Relaxed structures: R-3m KPrO2(0001) on P63/mmc GaS(0001)

2 cells of KPrO2(0001) on 2 of GaS(0001), with [11-20] along [11-20]; the film is strained by −1.9% and −1.9% in the plane and +1.4% along its normal. The learned potential PET-MAD placed the film on the substrate, for up to three pairs of terminations. DFT then relaxed up to 6 Å on each side of the interface, with the rest of the substrate held and the rest of the film rigid, and the same atoms of each slab alone.

The interface (12 Ga, 6 K, 12 O, 6 Pr and 12 S atoms), relaxed in r2SCAN+rVV10:
48
Lattice="3.5784 0 0 0 6.198 0 0 0 56" pbc="T T F"
S 0 2.069 7.364
S 1.789 5.168 7.364
Ga 1.789 1.036 8.445
Ga 0 4.135 8.445
Ga 1.791 1.032 10.89
Ga 0.002 4.131 10.89
S 0 2.066 11.967
S 1.789 5.165 11.967
S 1.789 1.033 15.118
S 0 4.132 15.118
Ga 0 2.066 16.191
Ga 1.789 5.165 16.191
Ga 0 2.066 18.628
Ga 1.789 5.165 18.628
S 1.789 1.033 19.702
S 0 4.132 19.702
S 0 2.066 22.853
S 1.789 5.165 22.853
Ga 1.789 1.028 23.906
Ga 0 4.132 23.923
Ga 1.792 1.013 26.325
Ga 0.002 4.142 26.356
S 0.003 2.059 27.418
S 1.792 5.169 27.45
K 1.802 1.143 30.277
O 0.014 2.239 31.889
O 1.804 5.557 32.067
Pr 1.803 3.414 33.04
Pr 0.014 0.299 33.317
O 0.014 4.364 34.387
O 1.804 1.4 34.493
K 0.015 2.375 36.33
K 1.805 5.474 36.33
O 0.015 0.309 38.227
O 1.804 3.408 38.227
Pr 1.804 1.343 39.476
Pr 0.015 4.442 39.476
O 0.016 2.376 40.726
O 1.805 5.475 40.726
K 0.015 0.309 42.623
K 1.805 3.408 42.623
O 1.803 1.289 44.449
O 0.016 4.512 44.544
Pr 0.015 2.385 45.631
Pr 1.803 5.473 45.913
O 1.808 3.343 46.887
O 0.015 0.436 47.086
K 1.805 1.549 48.679

The strained slab of R-3m KPrO2(0001) alone (6 K, 12 O and 6 Pr atoms), relaxed in r2SCAN+rVV10:
24
Lattice="3.5784 0 0 0 6.198 0 0 0 32" pbc="T T F"
K 1.808 1.152 6.854
O 0.019 2.241 8.382
O 1.808 5.557 8.573
Pr 1.808 3.42 9.572
Pr 0.018 0.301 9.843
O 0.019 4.365 10.905
O 1.808 1.404 11.009
K 0.019 2.379 12.855
K 1.808 5.478 12.855
O 0.018 0.313 14.753
O 1.807 3.412 14.753
Pr 1.808 1.347 16.002
Pr 0.018 4.446 16.002
O 0.019 2.38 17.251
O 1.808 5.479 17.251
K 0.019 0.313 19.148
K 1.808 3.412 19.148
O 1.807 1.293 20.974
O 0.019 4.516 21.07
Pr 0.018 2.389 22.157
Pr 1.806 5.477 22.438
O 1.811 3.347 23.412
O 0.018 0.44 23.612
K 1.809 1.553 25.204
